Relaxed structures from a DFT study of O3 adsorbed on GaN(0001), with OH on three in four of the top Ga atoms and H2O on the rest

They can include metastable forms and reference structures, such as a clean host or a free molecule. Learned potentials proposed many of the starting structures, and made any amorphous part.

A slab (Ga48H24N48O15), relaxed in r2SCAN+rVV10 with the first 57 atoms held:
135
Lattice="11.0056 0 0 -5.5028 9.5311 0 0 0 29" pbc="T T F"
H 1.828 0.011 5
H -0.904 1.588 5.001
H 1.827 3.166 5.001
H 7.331 3.188 5
H 4.599 4.765 5.001
H 7.33 6.343 5
H 1.828 6.365 5.001
H -0.904 7.942 5.001
H 1.827 9.52 5.001
N 7.339 0.003 6.021
N 4.586 1.588 5.954
N 10.085 1.588 6.021
N 1.836 3.18 6.021
N 7.339 3.174 6.02
N -0.917 4.766 5.954
N 4.582 4.765 6.021
N -3.667 6.357 6.02
N 1.836 6.351 6.021
N -0.921 7.942 6.021
N 4.586 7.942 5.954
N -3.667 9.528 6.02
Ga 3.708 0.068 6.604
Ga 0.917 1.588 6.64
Ga 6.341 1.589 6.604
Ga 3.708 3.109 6.604
Ga -1.795 3.245 6.604
Ga 0.839 4.766 6.604
Ga 6.42 4.765 6.64
Ga -1.795 6.286 6.604
Ga 3.708 6.422 6.604
Ga 0.917 7.942 6.64
Ga 6.342 7.943 6.604
Ga 3.708 9.463 6.603
N 3.668 0 8.56
N 9.171 0 8.56
N 0.917 1.589 8.56
N 6.42 1.589 8.56
N -1.834 3.177 8.56
N 3.668 3.177 8.56
N 0.917 4.766 8.56
N 6.42 4.766 8.56
N -1.834 6.354 8.56
N 3.668 6.354 8.56
N -4.586 7.943 8.56
N 0.917 7.943 8.56
Ga 1.834 0 9.198
Ga 7.337 0 9.198
Ga -0.917 1.589 9.198
Ga 4.586 1.589 9.198
Ga 1.834 3.177 9.198
Ga 7.337 3.177 9.198
Ga -0.917 4.766 9.198
Ga 4.586 4.766 9.198
Ga -3.668 6.354 9.198
Ga 1.834 6.354 9.198
Ga -0.917 7.943 9.198
Ga 4.586 7.943 9.198
N -0.912 1.6 11.132
N 1.836 3.172 11.143
N 7.336 3.164 11.144
N -0.916 4.775 11.141
N 4.585 4.769 11.142
N 7.338 6.341 11.133
N 1.829 6.356 11.141
N -0.913 7.941 11.144
N 4.584 7.955 11.136
N -3.666 9.525 11.131
N 4.59 1.591 11.155
N 1.824 9.53 11.151
Ga 9.167 0.021 11.773
Ga 0.919 1.575 11.779
Ga 6.418 1.585 11.827
Ga -1.83 3.19 11.79
Ga 3.671 3.178 11.787
Ga 0.913 4.764 11.787
Ga 6.426 4.753 11.782
Ga -1.838 6.357 11.803
Ga 3.665 6.368 11.765
Ga -4.579 7.932 11.767
Ga 0.914 7.938 11.813
Ga -1.834 9.528 11.792
N 9.177 0.04 13.711
N 0.931 1.565 13.711
N -1.827 3.201 13.722
N 6.418 4.735 13.714
N 0.921 4.754 13.733
N -1.855 6.359 13.746
N 3.675 6.388 13.711
N 6.423 7.92 13.699
N -1.841 9.528 13.726
N 6.413 1.575 13.805
N 3.669 3.197 13.753
N 0.917 7.922 13.762
Ga 1.823 3.163 14.306
Ga 4.597 4.791 14.287
Ga 4.598 7.981 14.267
Ga -0.9 1.625 14.364
Ga 4.559 1.579 14.401
Ga 7.358 3.171 14.403
Ga -0.917 4.779 14.402
Ga 1.846 6.337 14.386
Ga 7.317 6.338 14.383
Ga -0.934 7.943 14.398
Ga -3.668 9.507 14.37
Ga 1.852 9.507 14.397
O 4.197 1.662 16.208
O -0.619 1.776 16.173
O 1.876 2.864 16.223
O 7.654 3.379 16.204
O -0.692 5.061 16.2
O 4.574 5.075 16.202
O 2.17 6.111 16.189
O 6.97 6.22 16.198
O -0.983 8.157 16.219
O 4.699 8.231 16.189
O -3.958 9.348 16.193
O 2.183 9.352 16.208
H 2.705 2.303 16.408
H 3.697 5.534 16.414
H 5.381 5.648 16.402
H 5.578 8.732 16.374
H 1.042 2.37 16.461
H 7.353 5.376 16.499
H 3.902 8.757 16.456
H 4.291 0.784 16.61
H 9.603 2.132 16.613
H 1.428 5.643 16.602
H -0.945 7.284 16.636
H -3.31 8.733 16.569
H 1.498 8.803 16.614
H -1.309 4.529 16.715
H 7.128 2.806 16.778
O 6.543 1.407 18.209
O 8.659 1.477 18.637
O 7.525 0.994 18.89

A slab (Ga48H24N48O15), relaxed in r2SCAN+rVV10 with the first 57 atoms held:
135
Lattice="11.0056 0 0 -5.5028 9.5311 0 0 0 29" pbc="T T F"
H 1.828 0.011 5
H -0.904 1.588 5.001
H 1.827 3.166 5.001
H 7.331 3.188 5
H 4.599 4.765 5.001
H 7.33 6.343 5
H 1.828 6.365 5.001
H -0.904 7.942 5.001
H 1.827 9.52 5.001
N 7.339 0.003 6.021
N 4.586 1.588 5.954
N 10.085 1.588 6.021
N 1.836 3.18 6.021
N 7.339 3.174 6.02
N -0.917 4.766 5.954
N 4.582 4.765 6.021
N -3.667 6.357 6.02
N 1.836 6.351 6.021
N -0.921 7.942 6.021
N 4.586 7.942 5.954
N -3.667 9.528 6.02
Ga 3.708 0.068 6.604
Ga 0.917 1.588 6.64
Ga 6.341 1.589 6.604
Ga 3.708 3.109 6.604
Ga -1.795 3.245 6.604
Ga 0.839 4.766 6.604
Ga 6.42 4.765 6.64
Ga -1.795 6.286 6.604
Ga 3.708 6.422 6.604
Ga 0.917 7.942 6.64
Ga 6.342 7.943 6.604
Ga 3.708 9.463 6.603
N 3.668 0 8.56
N 9.171 0 8.56
N 0.917 1.589 8.56
N 6.42 1.589 8.56
N -1.834 3.177 8.56
N 3.668 3.177 8.56
N 0.917 4.766 8.56
N 6.42 4.766 8.56
N -1.834 6.354 8.56
N 3.668 6.354 8.56
N -4.586 7.943 8.56
N 0.917 7.943 8.56
Ga 1.834 0 9.198
Ga 7.337 0 9.198
Ga -0.917 1.589 9.198
Ga 4.586 1.589 9.198
Ga 1.834 3.177 9.198
Ga 7.337 3.177 9.198
Ga -0.917 4.766 9.198
Ga 4.586 4.766 9.198
Ga -3.668 6.354 9.198
Ga 1.834 6.354 9.198
Ga -0.917 7.943 9.198
Ga 4.586 7.943 9.198
N -0.912 1.601 11.131
N 1.836 3.173 11.143
N 7.336 3.163 11.144
N -0.917 4.776 11.14
N 4.586 4.769 11.143
N 7.338 6.34 11.133
N 1.828 6.357 11.141
N -0.913 7.941 11.145
N 4.585 7.955 11.135
N -3.666 9.524 11.13
N 4.59 1.592 11.155
N 1.823 9.529 11.152
Ga 9.168 0.021 11.772
Ga 0.919 1.575 11.776
Ga 6.419 1.585 11.829
Ga -1.83 3.19 11.789
Ga 3.67 3.178 11.787
Ga 0.913 4.765 11.785
Ga 6.427 4.752 11.784
Ga -1.839 6.358 11.803
Ga 3.664 6.369 11.765
Ga -4.579 7.931 11.768
Ga 0.914 7.939 11.817
Ga -1.835 9.528 11.79
N 9.178 0.04 13.706
N 0.932 1.565 13.706
N -1.824 3.201 13.72
N 6.419 4.732 13.718
N 0.921 4.756 13.731
N -1.856 6.359 13.746
N 3.675 6.388 13.71
N 6.423 7.918 13.7
N -1.843 9.529 13.722
N 6.414 1.575 13.808
N 3.668 3.197 13.756
N 0.916 7.923 13.77
Ga 1.821 3.163 14.302
Ga 4.596 4.792 14.285
Ga 4.598 7.981 14.268
Ga -0.899 1.623 14.358
Ga 4.559 1.579 14.396
Ga 7.365 3.169 14.407
Ga -0.916 4.781 14.4
Ga 1.847 6.337 14.388
Ga 7.316 6.336 14.388
Ga -0.937 7.944 14.397
Ga -3.669 9.506 14.37
Ga 1.857 9.507 14.408
O 4.197 1.618 16.212
O -0.616 1.798 16.168
O 1.824 2.866 16.225
O 7.695 3.357 16.207
O -0.68 5.067 16.196
O 4.556 5.066 16.199
O 2.174 6.091 16.188
O 6.963 6.218 16.201
O -1.02 8.189 16.213
O 4.663 8.232 16.188
O -3.957 9.365 16.191
O 2.259 9.384 16.201
H 2.615 2.284 16.428
H 0.96 2.392 16.434
H 3.67 5.522 16.406
H 5.357 5.636 16.416
H 5.521 8.74 16.388
H 3.84 8.754 16.426
H 7.352 5.379 16.506
H 4.263 0.71 16.555
H 9.595 2.168 16.58
H 1.428 5.632 16.602
H -3.321 8.737 16.564
H -1.319 4.565 16.715
H -0.943 7.331 16.656
H 1.564 8.951 16.71
H 7.076 2.887 16.784
O 6.093 1.642 18.133
O 5.457 3.631 18.664
O 5.391 2.392 18.87

A slab (Ga48H24N48O15), relaxed in r2SCAN+rVV10 with the first 57 atoms held:
135
Lattice="11.0056 0 0 -5.5028 9.5311 0 0 0 29" pbc="T T F"
H 1.828 0.011 5
H -0.904 1.588 5.001
H 1.827 3.166 5.001
H 7.331 3.188 5
H 4.599 4.765 5.001
H 7.33 6.343 5
H 1.828 6.365 5.001
H -0.904 7.942 5.001
H 1.827 9.52 5.001
N 7.339 0.003 6.021
N 4.586 1.588 5.954
N 10.085 1.588 6.021
N 1.836 3.18 6.021
N 7.339 3.174 6.02
N -0.917 4.766 5.954
N 4.582 4.765 6.021
N -3.667 6.357 6.02
N 1.836 6.351 6.021
N -0.921 7.942 6.021
N 4.586 7.942 5.954
N -3.667 9.528 6.02
Ga 3.708 0.068 6.604
Ga 0.917 1.588 6.64
Ga 6.341 1.589 6.604
Ga 3.708 3.109 6.604
Ga -1.795 3.245 6.604
Ga 0.839 4.766 6.604
Ga 6.42 4.765 6.64
Ga -1.795 6.286 6.604
Ga 3.708 6.422 6.604
Ga 0.917 7.942 6.64
Ga 6.342 7.943 6.604
Ga 3.708 9.463 6.603
N 3.668 0 8.56
N 9.171 0 8.56
N 0.917 1.589 8.56
N 6.42 1.589 8.56
N -1.834 3.177 8.56
N 3.668 3.177 8.56
N 0.917 4.766 8.56
N 6.42 4.766 8.56
N -1.834 6.354 8.56
N 3.668 6.354 8.56
N -4.586 7.943 8.56
N 0.917 7.943 8.56
Ga 1.834 0 9.198
Ga 7.337 0 9.198
Ga -0.917 1.589 9.198
Ga 4.586 1.589 9.198
Ga 1.834 3.177 9.198
Ga 7.337 3.177 9.198
Ga -0.917 4.766 9.198
Ga 4.586 4.766 9.198
Ga -3.668 6.354 9.198
Ga 1.834 6.354 9.198
Ga -0.917 7.943 9.198
Ga 4.586 7.943 9.198
N -0.913 1.602 11.133
N 1.836 3.173 11.143
N 7.335 3.163 11.143
N -0.917 4.775 11.141
N 4.587 4.769 11.141
N 7.339 6.342 11.134
N 1.828 6.356 11.141
N -0.913 7.942 11.145
N 4.585 7.955 11.136
N -3.667 9.526 11.131
N 1.824 9.527 11.149
N 4.589 1.591 11.153
Ga 9.167 0.021 11.771
Ga 0.919 1.576 11.779
Ga 6.418 1.581 11.823
Ga -1.833 3.191 11.791
Ga 3.672 3.179 11.785
Ga 0.913 4.764 11.788
Ga 6.428 4.753 11.783
Ga -1.836 6.358 11.803
Ga 3.664 6.367 11.763
Ga -4.579 7.932 11.769
Ga 0.914 7.938 11.816
Ga -1.836 9.528 11.791
N 9.179 0.041 13.707
N 0.929 1.569 13.712
N -1.833 3.204 13.725
N 6.422 4.736 13.717
N 0.92 4.753 13.736
N -1.85 6.361 13.746
N 3.675 6.386 13.707
N 6.423 7.92 13.703
N -1.846 9.53 13.725
N 6.412 1.567 13.794
N 3.673 3.199 13.752
N 0.917 7.921 13.768
Ga 1.827 3.163 14.303
Ga 4.599 4.794 14.285
Ga 4.596 7.979 14.262
Ga -0.903 1.626 14.358
Ga 4.562 1.578 14.391
Ga 7.353 3.163 14.404
Ga -0.921 4.781 14.404
Ga 1.848 6.335 14.39
Ga 7.324 6.337 14.382
Ga -0.935 7.947 14.399
Ga -3.673 9.509 14.376
Ga 1.855 9.506 14.404
O 4.236 1.66 16.211
O -0.633 1.848 16.163
O 1.92 2.86 16.225
O 7.598 3.252 16.22
O -0.754 5.108 16.202
O 4.62 5.071 16.2
O 2.194 6.105 16.185
O 6.978 6.253 16.2
O -1.008 8.176 16.216
O 4.62 8.199 16.185
O -3.94 9.386 16.2
O 2.243 9.363 16.203
H 2.764 2.307 16.394
H 3.756 5.535 16.431
H 5.441 5.634 16.395
H 3.784 8.709 16.426
H 5.451 8.701 16.435
H 1.107 2.355 16.483
H 4.281 0.764 16.584
H 9.536 2.049 16.607
H 7.477 5.506 16.567
H 1.442 5.673 16.614
H -3.313 8.739 16.557
H 6.887 2.828 16.713
H -1.056 4.363 16.732
H -0.975 7.312 16.653
H 1.556 8.886 16.684
O -0.294 0.596 18.619
O -4.421 8.479 18.837
O 0.8 0.156 19.064

A slab (Ga48H24N48O15), relaxed in r2SCAN+rVV10 with the first 57 atoms held:
135
Lattice="11.0056 0 0 -5.5028 9.5311 0 0 0 29" pbc="T T F"
H 1.828 0.011 5
H -0.904 1.588 5.001
H 1.827 3.166 5.001
H 7.331 3.188 5
H 4.599 4.765 5.001
H 7.33 6.343 5
H 1.828 6.365 5.001
H -0.904 7.942 5.001
H 1.827 9.52 5.001
N 7.339 0.003 6.021
N 4.586 1.588 5.954
N 10.085 1.588 6.021
N 1.836 3.18 6.021
N 7.339 3.174 6.02
N -0.917 4.766 5.954
N 4.582 4.765 6.021
N -3.667 6.357 6.02
N 1.836 6.351 6.021
N -0.921 7.942 6.021
N 4.586 7.942 5.954
N -3.667 9.528 6.02
Ga 3.708 0.068 6.604
Ga 0.917 1.588 6.64
Ga 6.341 1.589 6.604
Ga 3.708 3.109 6.604
Ga -1.795 3.245 6.604
Ga 0.839 4.766 6.604
Ga 6.42 4.765 6.64
Ga -1.795 6.286 6.604
Ga 3.708 6.422 6.604
Ga 0.917 7.942 6.64
Ga 6.342 7.943 6.604
Ga 3.708 9.463 6.603
N 3.668 0 8.56
N 9.171 0 8.56
N 0.917 1.589 8.56
N 6.42 1.589 8.56
N -1.834 3.177 8.56
N 3.668 3.177 8.56
N 0.917 4.766 8.56
N 6.42 4.766 8.56
N -1.834 6.354 8.56
N 3.668 6.354 8.56
N -4.586 7.943 8.56
N 0.917 7.943 8.56
Ga 1.834 0 9.198
Ga 7.337 0 9.198
Ga -0.917 1.589 9.198
Ga 4.586 1.589 9.198
Ga 1.834 3.177 9.198
Ga 7.337 3.177 9.198
Ga -0.917 4.766 9.198
Ga 4.586 4.766 9.198
Ga -3.668 6.354 9.198
Ga 1.834 6.354 9.198
Ga -0.917 7.943 9.198
Ga 4.586 7.943 9.198
N -0.914 1.604 11.134
N 1.837 3.174 11.145
N 7.336 3.163 11.144
N -0.916 4.774 11.143
N 4.588 4.77 11.143
N 7.34 6.342 11.133
N 1.828 6.354 11.143
N -0.912 7.943 11.144
N 4.584 7.955 11.136
N -3.668 9.527 11.131
N 1.826 9.525 11.147
N 4.587 1.591 11.151
Ga 9.168 0.022 11.771
Ga 0.918 1.577 11.779
Ga 6.417 1.578 11.816
Ga -1.833 3.192 11.797
Ga 3.672 3.179 11.786
Ga 0.913 4.763 11.793
Ga 6.429 4.754 11.783
Ga -1.835 6.359 11.801
Ga 3.665 6.367 11.766
Ga -4.58 7.932 11.767
Ga 0.915 7.937 11.817
Ga -1.836 9.528 11.79
N 3.656 -0.001 13.724
N 9.18 0.041 13.706
N 0.929 1.569 13.712
N -1.835 3.206 13.738
N 6.425 4.738 13.719
N 0.92 4.75 13.744
N -1.846 6.363 13.742
N 3.677 6.386 13.712
N 6.424 7.919 13.699
N 6.41 1.56 13.781
N 3.675 3.199 13.755
N 0.919 7.919 13.767
Ga 1.828 3.16 14.307
Ga 4.602 4.794 14.288
Ga 4.599 7.981 14.266
Ga -0.903 1.625 14.364
Ga 4.565 1.576 14.387
Ga 7.347 3.158 14.395
Ga -0.922 4.784 14.415
Ga 1.849 6.334 14.396
Ga 7.331 6.34 14.375
Ga -0.932 7.949 14.398
Ga -3.673 9.508 14.372
Ga 1.857 9.505 14.402
O 4.264 1.663 16.212
O -0.63 1.824 16.168
O 1.918 2.845 16.228
O 7.506 3.123 16.223
O 4.667 5.069 16.203
O -0.772 5.179 16.199
O 2.212 6.107 16.187
O 6.984 6.29 16.194
O -1.003 8.175 16.216
O 4.657 8.232 16.187
O 2.249 9.342 16.198
O -3.96 9.396 16.194
H 2.764 2.305 16.403
H 5.507 5.618 16.389
H 3.817 8.736 16.416
H 5.5 8.757 16.389
H 1.112 2.327 16.485
H 3.819 5.541 16.452
H 4.312 0.768 16.584
H 9.547 2.042 16.616
H 6.713 2.758 16.635
H 1.453 5.698 16.627
H 7.584 5.674 16.637
H -0.955 7.302 16.634
H -3.344 8.748 16.567
H 1.573 8.839 16.669
H -1.007 4.47 16.811
O 7.627 4.486 18.526
O -1.508 3.408 18.554
O 8.315 3.544 18.988
